Relaxed point defects in GaAlIn2O6 (P-1)

Each is one defect in a periodic cell, named by the atoms that it adds and removes. Nearby atoms may have rearranged, and its site needn't be the most stable one. Unless it was free, the lattice is the bulk crystal's, which may come from another functional.

In in place of one O atom (Al10Ga10In21O59, charge +5), loosely relaxed in r2SCAN:
100
Lattice="8.1819 6.2052 -0.0028 -6.2715 6.4878 5.849 4.3327 0.5744 11.6896" pbc="T T T"
O 2.691 2.622 0.526
Al 5.441 4.523 1
Ga 6.858 6.8 1.198
O -0.054 1.853 1.49
In 1.911 1.252 1.934
In 2.621 4.231 1.905
O 4.787 3.799 2.47
O 5.538 6.893 2.545
O 3.001 5.867 3.335
O 3.756 8.947 3.433
O 2.245 2.757 3.453
In -1.503 5.264 3.927
In 5.115 5.324 4.087
In 5.838 8.445 4.071
O -0.252 1.779 4.397
O 0.512 4.754 4.365
O 7.173 4.759 4.361
O 1.197 8.02 4.352
Ga 1.684 6.163 4.578
Ga 8.381 6.172 4.631
Al 2.501 9.289 4.614
Al 0.985 3.048 4.695
O -2.312 3.904 5.412
O 4.356 3.874 5.381
O -1.26 7.016 5.41
O 5.041 6.984 5.406
O -0.571 9.894 5.488
O 1.458 3.019 6.371
O -4.038 6 6.407
O 8.943 6.043 6.352
In 0.295 8.162 6.38
O 2.417 9.09 6.434
O 1.631 6.407 6.476
Ga -2.09 6.102 6.799
Al 4.836 3.711 7.066
Ga 5.798 6.698 7.056
Al 6.364 9.702 7.076
O -0.769 4.885 7.328
O 6.132 4.92 7.323
O 6.966 8.091 7.335
O 0.875 11.463 7.273
In 8.213 4.539 7.584
In 1.354 4.588 7.748
In 9.053 7.663 7.67
In 2.909 10.78 7.726
In 2.707 7.573 7.919
O 2.916 0.966 8.341
O 3.603 4.091 8.306
O -2.273 7.132 8.321
O 5.07 10.136 8.256
O 4.603 7.071 8.454
O 3.373 12.323 9.139
O 1.085 3.004 9.23
O 8.632 6.029 9.172
O 1.907 6.089 9.2
O 2.662 9.233 9.242
In 3.173 2.536 9.845
In 4.023 5.521 9.934
In -2.688 5.566 9.852
In -1.925 8.744 9.868
In 4.831 8.713 9.948
O 0.182 8.243 9.973
O -0.625 4.984 10.195
O 5.271 2.039 10.305
O 6.089 5.057 10.351
Ga 0.545 6.432 10.444
O 6.89 8.15 10.355
Al 6.499 3.331 10.542
Ga 7.405 6.368 10.511
Al 1.373 9.528 10.456
Al 8.072 9.499 10.521
O -2.575 7.213 11.125
O 3.964 7.24 11.14
O 3.226 4.115 11.236
O 10.599 7.214 11.152
O 4.839 10.343 11.225
O 1.858 9.38 12.131
O 1.012 6.331 12.194
O 8.555 9.388 12.204
O 8.209 6.082 12.255
Al 3.727 4.093 12.899
Ga -2.085 7.092 12.869
Ga 4.511 7.153 12.857
Al 5.337 10.21 12.887
O 4.957 5.361 13.163
O -0.921 8.515 13.158
O 5.789 8.484 13.167
O 6.504 11.503 13.245
In 0.407 4.827 13.513
In 1.106 7.961 13.473
In 7.846 7.956 13.528
O 4.069 10.532 14.127
O 2.478 4.301 14.162
O 3.216 7.411 14.171
O 0.788 6.422 15.039
O 1.414 9.526 15.059
In 3.41 9.051 15.462
In 4.455 12.102 15.601
O 6.457 11.59 16.181
Ga -0.468 6.761 16.349

In in place of one O atom (Al10Ga10In21O59, charge -1), loosely relaxed in r2SCAN:
100
Lattice="8.1819 6.2052 -0.0028 -6.2715 6.4878 5.849 4.3327 0.5744 11.6896" pbc="T T T"
O 2.597 2.628 0.471
Ga 6.786 6.766 1.22
O -0.119 1.857 1.502
In 1.908 1.156 1.822
In 2.659 4.26 1.778
O 4.704 3.855 2.489
O 5.492 6.927 2.586
O 2.96 5.889 3.241
O 3.702 8.957 3.274
O 2.196 2.761 3.367
In -1.635 5.314 4.043
In 4.954 5.334 4.085
In 5.776 8.459 4.053
O 0.417 4.735 4.325
O -0.302 1.763 4.364
O 7.035 4.796 4.402
Ga 1.638 6.12 4.525
O 1.269 7.986 4.459
Al 2.476 9.342 4.503
Al 0.941 3.041 4.62
Ga 8.317 6.154 4.583
O 4.508 3.74 5.36
O -2.234 3.816 5.371
O -1.578 6.908 5.381
O 5.077 6.956 5.514
O 2.531 5.622 6.032
O 3.361 9.37 5.989
O 1.504 2.926 6.269
O -4.493 6.01 6.392
O 8.675 6.064 6.376
In 3.256 7.429 6.874
Al -1.843 3.631 7.065
Al 4.875 3.655 7.062
Ga -0.954 6.643 7.128
Ga 6.028 6.658 7.131
Al -0.262 10.254 7.108
O -0.59 4.799 7.33
O 6.168 4.849 7.341
O 6.975 8.202 7.305
O 0.963 11.508 7.31
In 1.523 4.618 7.608
In 9.033 7.715 7.64
In 8.263 4.483 7.694
In 2.943 10.651 7.652
In 0.898 8.128 7.798
O 3.642 4.016 8.292
O 5.107 10.18 8.304
O 2.838 0.94 8.361
O 4.703 7.047 8.432
O -2.362 7.088 8.382
O 8.461 6.137 9.14
O 1.068 3.041 9.192
O 3.338 12.313 9.165
O 1.882 5.955 9.259
O 2.676 9.432 9.421
In -1.997 8.688 9.827
In 3.134 2.586 9.859
In -2.794 5.56 9.865
In 3.9 5.608 9.87
In 10.493 5.672 9.898
In 4.637 8.748 9.908
O 0.194 8.225 10.104
O 5.216 2.058 10.215
O -0.71 5.038 10.234
O 5.966 5.034 10.239
O 6.757 8.282 10.226
Ga 7.154 6.467 10.437
Al 7.999 9.547 10.428
Al 6.436 3.335 10.493
Ga 0.582 6.374 10.472
Al 1.336 9.599 10.531
O -2.659 7.216 11.176
O 3.985 7.242 11.195
O 10.562 7.35 11.167
O 3.228 4.166 11.25
O 4.742 10.368 11.287
O 8.519 9.423 12.102
O 1.059 6.348 12.225
O 7.728 6.316 12.163
O 1.809 9.381 12.197
Al 3.706 4.104 12.922
Ga -2.136 7.076 12.912
Ga 4.475 7.162 12.937
Al 5.245 10.228 12.944
O 4.927 5.366 13.184
O -0.912 8.452 13.186
O 5.722 8.531 13.198
O 6.478 11.489 13.182
In 7.793 7.972 13.43
In 0.384 4.822 13.465
In 1.141 7.948 13.574
O 2.438 4.353 14.16
O 4.011 10.517 14.22
O 3.211 7.475 14.269
O 0.646 6.388 15.031
O 1.442 9.512 15.125
In 3.478 9.025 15.859
O 6.268 11.597 15.998
Ga -0.641 6.733 16.344
O 3.558 10.714 17.115

In in place of one O atom (Al10Ga10In21O59, charge -3), loosely relaxed in r2SCAN:
100
Lattice="8.1819 6.2052 -0.0028 -6.2715 6.4878 5.849 4.3327 0.5744 11.6896" pbc="T T T"
Ga 6.848 6.642 1.295
In 2.644 4.133 1.536
O -0.215 1.889 1.576
O 4.9 3.783 2.527
O 5.475 6.848 2.544
In 1.641 2.012 2.937
O 2.974 5.91 3.395
O 3.687 8.988 3.395
In 5.68 8.396 4.032
In 4.976 5.293 4.056
In -1.729 5.396 4.063
O 0.367 4.835 4.319
O 7.061 4.748 4.42
O 7.792 7.854 4.365
O 1.166 8.033 4.364
Ga 8.355 6.069 4.627
Ga 1.595 6.214 4.56
Al 2.411 9.278 4.627
Al 0.2 3.227 5.043
O -1.661 3.646 5.406
O 5.01 6.942 5.409
O 4.279 3.884 5.467
O -0.48 10.141 5.474
O -1.366 6.87 5.573
O -3.934 5.567 5.925
O 3.076 9.174 6.248
O 1.302 2.929 6.358
O 8.928 6.075 6.358
O 1.676 6.169 6.433
In -3.207 7.405 6.814
Al 4.883 3.727 7.09
Ga -0.34 6.683 7.143
Ga 5.659 6.773 7.107
Al -1.697 3.639 7.196
Al -0.104 10.036 7.168
O 6.118 4.988 7.312
O -0.436 4.815 7.444
O 6.897 8.128 7.405
O 0.449 8.38 7.382
O 1.108 11.352 7.379
In 8.245 4.539 7.544
In 3.182 10.87 7.563
In 1.644 4.472 7.74
In 8.98 7.643 7.739
In 2.454 7.75 7.655
O 5.184 10.205 8.31
O 2.868 0.986 8.415
O 3.663 4.049 8.371
O 4.382 7.129 8.425
O -1.631 6.975 8.51
O 8.474 6.086 9.18
O 1.816 6.155 9.153
O 2.631 9.293 9.177
O 1.091 2.979 9.301
O 3.403 12.135 9.273
In -2.697 5.629 9.862
In -2.022 8.736 9.896
In 4.652 8.807 9.938
In 3.169 2.546 9.966
In 3.826 5.666 10.006
Al 6.474 3.38 10.217
O 5.898 5.065 10.214
O 6.747 8.271 10.219
O 5.259 2.068 10.302
O -0.662 4.969 10.3
O 0.115 8.315 10.296
Ga 0.442 6.476 10.395
Ga 7.154 6.458 10.441
Al 1.366 9.555 10.401
Al 8.01 9.499 10.522
O -2.505 7.175 11.243
O 10.665 7.265 11.232
O 3.894 7.359 11.215
O 3.096 4.169 11.272
O 4.8 10.4 11.282
O 7.703 3.207 11.412
O 1.98 9.427 12.03
O 1.078 6.285 12.115
O 7.725 6.348 12.159
O 8.495 9.344 12.191
Al 3.604 4.127 12.957
Ga -2.096 7.103 12.984
Ga 4.401 7.244 12.981
Al 5.227 10.254 12.967
O 4.718 5.463 13.09
O -0.904 8.53 13.211
O 5.709 8.556 13.179
In 1.189 7.967 13.32
O 6.469 11.494 13.259
In 0.36 4.815 13.443
In 7.734 7.916 13.539
O 2.366 4.358 14.243
O 3.975 10.551 14.209
O 3.153 7.568 14.339
O 1.317 9.554 14.742
O 0.65 6.471 14.869
In 4.268 12.133 15.743
In 3.295 9.135 15.921
O 6.312 11.567 16.049
Ga -0.627 6.71 16.197

In in place of one O atom (Al10Ga10In21O59, charge +2, atomic moments summing to 0.8 μB), loosely relaxed in r2SCAN:
100
Lattice="8.1819 6.2052 -0.0028 -6.2715 6.4878 5.849 4.3327 0.5744 11.6896" pbc="T T T"
O 2.623 2.753 0.466
Ga 6.957 6.543 1.305
O -0.07 1.758 1.46
In 2.011 1.195 1.8
In 2.587 4.256 1.981
O 4.808 3.761 2.48
O 5.573 6.859 2.533
O 2.227 2.725 3.403
O 2.981 5.844 3.39
O 3.774 8.98 3.404
In -1.584 5.314 4.037
In 5.1 5.306 4.063
In 5.874 8.454 4.059
O 0.492 4.752 4.338
O -0.238 1.757 4.364
O 7.156 4.759 4.394
O 1.278 8.013 4.371
Al 0.964 3.047 4.64
Ga 8.397 6.154 4.589
Ga 1.656 6.183 4.68
Al 2.545 9.25 4.674
O -1.478 6.966 5.346
O 5.093 6.974 5.315
O -2.261 3.865 5.396
O 4.378 3.86 5.401
O 1.48 2.939 6.3
O 8.963 6.014 6.31
O 3.03 9.109 6.335
O -4.361 6.048 6.365
O 2.202 6.032 6.394
Ga 5.636 6.834 7.043
Al -1.773 3.713 7.074
Al 4.861 3.747 7.086
Ga -0.959 6.801 7.088
Al -0.153 9.899 7.146
O -0.553 4.996 7.338
O 6.1 5.031 7.308
O 0.271 8.206 7.296
O 6.896 8.204 7.291
O 1.038 11.211 7.37
In 8.197 4.522 7.565
In 8.982 7.669 7.589
In 3.136 10.74 7.648
In 1.525 4.522 7.678
In 2.332 7.662 7.689
O 3.596 4.019 8.33
O 5.167 10.234 8.321
O 2.89 0.975 8.365
O 4.385 7.135 8.396
O -2.24 7.17 8.385
O 8.532 6.096 9.027
O 3.409 12.337 9.131
O 1.048 2.979 9.237
O 1.81 6.114 9.168
O 2.584 9.245 9.207
In 3.122 2.517 9.893
In -2.726 5.591 9.865
In 3.802 5.587 9.888
In -1.946 8.731 9.918
In 4.608 8.757 9.889
O 5.855 5.016 10.123
Ga 6.983 6.477 10.06
O 6.694 8.3 10.114
O -0.671 5.026 10.245
O 0.133 8.261 10.203
O 5.215 2.049 10.256
Al 6.429 3.355 10.467
Ga 0.525 6.45 10.473
Al 1.354 9.535 10.474
Al 7.966 9.523 10.465
O 10.57 7.107 11.231
O -2.611 7.216 11.182
O 3.944 7.234 11.17
O 4.752 10.359 11.231
O 3.147 4.106 11.252
In 8.719 6.097 11.836
O 1.877 9.374 12.139
O 1.048 6.322 12.213
O 8.413 9.333 12.165
Al 3.703 4.02 12.908
Ga -2.075 7.115 12.907
Ga 4.45 7.126 12.906
Al 5.264 10.199 12.883
O 4.923 5.32 13.13
O 5.728 8.481 13.132
O -0.894 8.535 13.19
O 6.458 11.494 13.237
In 0.4 4.81 13.479
In 1.158 7.963 13.522
In 7.724 8.015 13.689
O 2.469 4.309 14.165
O 3.209 7.45 14.242
O 4.018 10.463 14.157
O 0.702 6.404 14.999
O 1.439 9.557 15.088
In 4.494 12.031 15.496
In 3.494 9.04 15.751
O 6.415 11.535 16.128
Ga -0.543 6.745 16.321
O 3.601 10.788 17.143

In in place of one O atom (Al10Ga10In21O59, charge +4, atomic moments summing to 0.7 μB), loosely relaxed in r2SCAN:
100
Lattice="8.1819 6.2052 -0.0028 -6.2715 6.4878 5.849 4.3327 0.5744 11.6896" pbc="T T T"
O 2.619 2.71 0.485
Ga 6.875 6.502 1.232
O -0.115 1.69 1.45
In 1.977 1.17 1.84
In 2.578 4.205 1.954
O 4.726 3.799 2.427
O 5.506 6.834 2.455
O 2.948 5.843 3.286
O 2.213 2.716 3.429
O 3.805 8.984 3.412
In 5.104 5.285 3.975
In 5.907 8.462 3.982
In -1.559 5.307 4.067
O -0.237 1.742 4.395
O 0.516 4.773 4.383
O 7.15 4.765 4.383
O 1.303 8.037 4.429
Ga 8.409 6.14 4.614
Al 0.958 3.055 4.661
Ga 1.695 6.198 4.681
Al 2.636 9.205 4.74
O 4.99 6.992 5.172
O -1.527 6.98 5.344
O -2.206 3.805 5.418
O 4.45 3.905 5.418
O 1.488 2.949 6.32
O 8.973 6.012 6.346
O -4.285 6.013 6.419
O 2.27 6.071 6.41
O 3.125 9.035 6.413
Ga 5.518 6.912 6.852
Al -1.753 3.704 7.113
Al 4.898 3.795 7.118
Ga -1.023 6.815 7.085
Al -0.269 9.972 7.061
O 0.176 8.273 7.226
O -0.546 5.016 7.348
O 1.015 11.188 7.298
O 6.122 5.172 7.419
O 6.871 8.132 7.381
In 9.038 7.663 7.602
In 1.542 4.546 7.677
In 2.166 7.708 7.716
In 3.135 10.723 7.673
O 2.906 0.937 8.382
O 3.634 4.063 8.369
O -2.256 7.176 8.418
O 5.201 10.181 8.389
O 4.679 7.071 8.559
O 8.365 6.126 9.096
O 1.065 2.97 9.22
O 1.827 6.143 9.177
Ga 6.483 6.52 9.203
O 2.595 9.213 9.228
O 3.414 12.297 9.164
In 3.152 2.509 9.869
In -2.708 5.593 9.884
In -1.969 8.744 9.943
In 3.77 5.571 10.005
In 4.613 8.771 9.995
O -0.658 4.98 10.243
O 0.117 8.256 10.166
O 5.237 2.039 10.275
O 5.938 5.083 10.278
O 6.825 8.062 10.298
Al 6.447 3.371 10.481
Ga 0.497 6.44 10.474
Al 1.33 9.531 10.469
Al 7.981 9.47 10.465
In 8.461 6.262 11.239
O 10.466 7.102 11.161
O -2.596 7.215 11.21
O 3.893 7.25 11.226
O 3.134 4.054 11.276
O 4.792 10.37 11.282
O 1.847 9.392 12.136
O 1.026 6.336 12.21
O 8.438 9.329 12.171
Al 3.717 3.975 12.922
Ga -2.022 7.131 12.92
Ga 4.474 7.11 12.945
Al 5.314 10.204 12.928
O 4.92 5.295 13.144
O 5.743 8.479 13.17
O -0.873 8.575 13.214
O 6.482 11.512 13.3
In 1.998 10.986 13.428
In 0.424 4.82 13.492
In 1.183 7.962 13.534
In 7.748 8.042 13.678
O 2.489 4.32 14.165
O 4.045 10.489 14.188
O 3.231 7.46 14.269
O 0.744 6.403 15.014
O 1.446 9.576 15.079
In 4.687 11.983 15.539
In 3.501 9.039 15.767
O 6.54 11.505 16.238
Ga -0.441 6.76 16.376
O 3.47 10.888 17.064
